Relaxed structures from a DFT study of gaseous NiPr2; name: diisopropylaminyl radical

They can include metastable forms and fragments. An ion may have rearranged or come apart. Learned potentials proposed many of the starting structures.

The neutral form of the molecule with SMILES CC(C)[N]C(C)C (6 C, 14 H and 1 N atoms, doublet), relaxed in ωB97X-D3(BJ):
21
pbc="F F F"
C 1.872 -1.18 -0.119
C 1.161 0.163 -0.351
C 2.106 1.343 -0.13
N 0.05 0.248 0.576
C -1.187 -0.292 0.049
C -2.013 -0.889 1.187
C -1.941 0.846 -0.658
H 2.727 -1.283 -0.806
H 2.245 -1.238 0.916
H 1.191 -2.028 -0.288
H 0.799 0.178 -1.4
H 1.584 2.297 -0.3
H 2.968 1.29 -0.815
H 2.479 1.34 0.906
H -0.982 -1.081 -0.704
H -1.463 -1.702 1.684
H -2.231 -0.117 1.942
H -2.967 -1.293 0.811
H -1.346 1.268 -1.483
H -2.161 1.655 0.057
H -2.891 0.475 -1.073

The cation of the molecule with SMILES CC(C)[N]C(C)C (6 C, 14 H and 1 N atoms, charge +1, singlet), relaxed in ωB97X-D3(BJ):
21
pbc="F F F"
C -2.116 0.324 -0.422
C -1.038 -0.499 0.275
C -1.145 -0.502 1.796
N 0.323 -0.019 -0.145
C 1.122 -0.799 -0.772
C 0.686 1.375 0.183
C 2.481 -0.464 -1.256
H -2.136 1.367 -0.072
H -3.097 -0.116 -0.193
H -1.988 0.316 -1.515
H -1.088 -1.535 -0.09
H -1.143 0.514 2.218
H -0.332 -1.082 2.257
H -2.099 -0.97 2.079
H 0.747 -1.812 -0.96
H -0.111 1.817 0.786
H 0.803 1.956 -0.741
H 1.619 1.389 0.761
H 3.2 -1.149 -0.775
H 2.528 -0.684 -2.336
H 2.786 0.573 -1.079

The anion of the molecule with SMILES CC(C)[N]C(C)C (6 C, 14 H and 1 N atoms, charge -1, singlet), relaxed in ωB97X-D3(BJ):
21
pbc="F F F"
C 1.81 -1.083 -0.499
C 1.124 0.295 -0.291
C 2.185 1.308 0.163
N 0.056 0.281 0.658
C -1.134 -0.345 0.176
C -2.054 -0.654 1.365
C -1.926 0.503 -0.858
H 2.593 -1.057 -1.284
H 2.27 -1.408 0.452
H 1.068 -1.846 -0.789
H 0.812 0.623 -1.325
H 1.741 2.316 0.216
H 3.066 1.333 -0.508
H 2.52 1.041 1.181
H -0.954 -1.334 -0.337
H -1.546 -1.341 2.062
H -2.256 0.284 1.913
H -3.019 -1.1 1.053
H -1.282 0.778 -1.71
H -2.264 1.439 -0.379
H -2.81 -0.032 -1.261

The neutral form of the molecule with SMILES CC=NC(C)C (5 C, 11 H and 1 N atoms, singlet), relaxed in ωB97X-D3(BJ):
17
pbc="F F F"
C 2.772 -0.599 -0.392
C 1.364 -0.625 0.127
N 0.467 0.151 -0.306
C -0.874 0.045 0.265
C -1.853 -0.331 -0.846
C -1.237 1.381 0.911
H 3.045 -1.581 -0.812
H 2.879 0.172 -1.167
H 3.479 -0.392 0.429
H 1.142 -1.368 0.922
H -0.9 -0.746 1.044
H -1.835 0.431 -1.642
H -2.88 -0.403 -0.454
H -1.584 -1.3 -1.295
H -2.251 1.343 1.341
H -0.529 1.634 1.715
H -1.204 2.187 0.161

The cation of the molecule with SMILES CC=NC(C)C (5 C, 11 H and 1 N atoms, charge +1, doublet), relaxed in ωB97X-D3(BJ):
17
pbc="F F F"
C 2.623 -0.535 0.966
C 1.221 -0.766 0.494
N 0.531 0.068 -0.113
C -0.697 0.462 -0.746
C -1.585 -0.801 -0.828
C -1.338 1.619 0.015
H 3.272 -1.298 0.508
H 2.65 -0.688 2.057
H 2.979 0.471 0.712
H 0.744 -1.75 0.689
H -0.415 0.768 -1.768
H -1.093 -1.61 -1.386
H -2.501 -0.515 -1.364
H -1.863 -1.148 0.179
H -1.613 1.313 1.036
H -2.251 1.924 -0.515
H -0.665 2.486 0.065

The neutral form of the molecule with SMILES CC(C)=NC(C)C (6 C, 13 H and 1 N atoms, singlet), relaxed in ωB97X-D3(BJ):
20
pbc="F F F"
C 1.307 -1.458 0.476
C 1.251 -0.047 -0.09
C 2.564 0.529 -0.562
N 0.207 0.668 -0.192
C -1.094 0.155 0.232
C -1.843 1.277 0.95
C -1.851 -0.324 -1.008
H 1.093 -1.452 1.557
H 2.304 -1.899 0.332
H 0.567 -2.116 -0.004
H 3.302 0.525 0.258
H 2.42 1.556 -0.921
H 2.983 -0.088 -1.374
H -0.996 -0.695 0.933
H -1.971 2.138 0.276
H -2.837 0.936 1.282
H -1.28 1.619 1.833
H -2.862 -0.672 -0.741
H -1.319 -1.152 -1.503
H -1.944 0.5 -1.733

The cation of the molecule with SMILES CC(C)=NC(C)C (6 C, 13 H and 1 N atoms, charge +1, doublet), relaxed in ωB97X-D3(BJ):
20
pbc="F F F"
C 1.838 0.714 0.049
C 1.061 -0.431 -0.561
C 1.782 -1.431 -1.429
N -0.162 -0.549 -0.348
C -1.416 -0.155 0.233
C -1.338 -0.25 1.76
C -1.841 1.211 -0.315
H 1.211 1.372 0.662
H 2.296 1.291 -0.769
H 2.647 0.289 0.663
H 2.245 -0.893 -2.27
H 1.107 -2.209 -1.808
H 2.587 -1.889 -0.834
H -2.129 -0.92 -0.134
H -0.644 0.5 2.166
H -2.338 -0.051 2.172
H -1.023 -1.251 2.085
H -2.85 1.437 0.059
H -1.871 1.213 -1.413
H -1.162 2.004 0.033
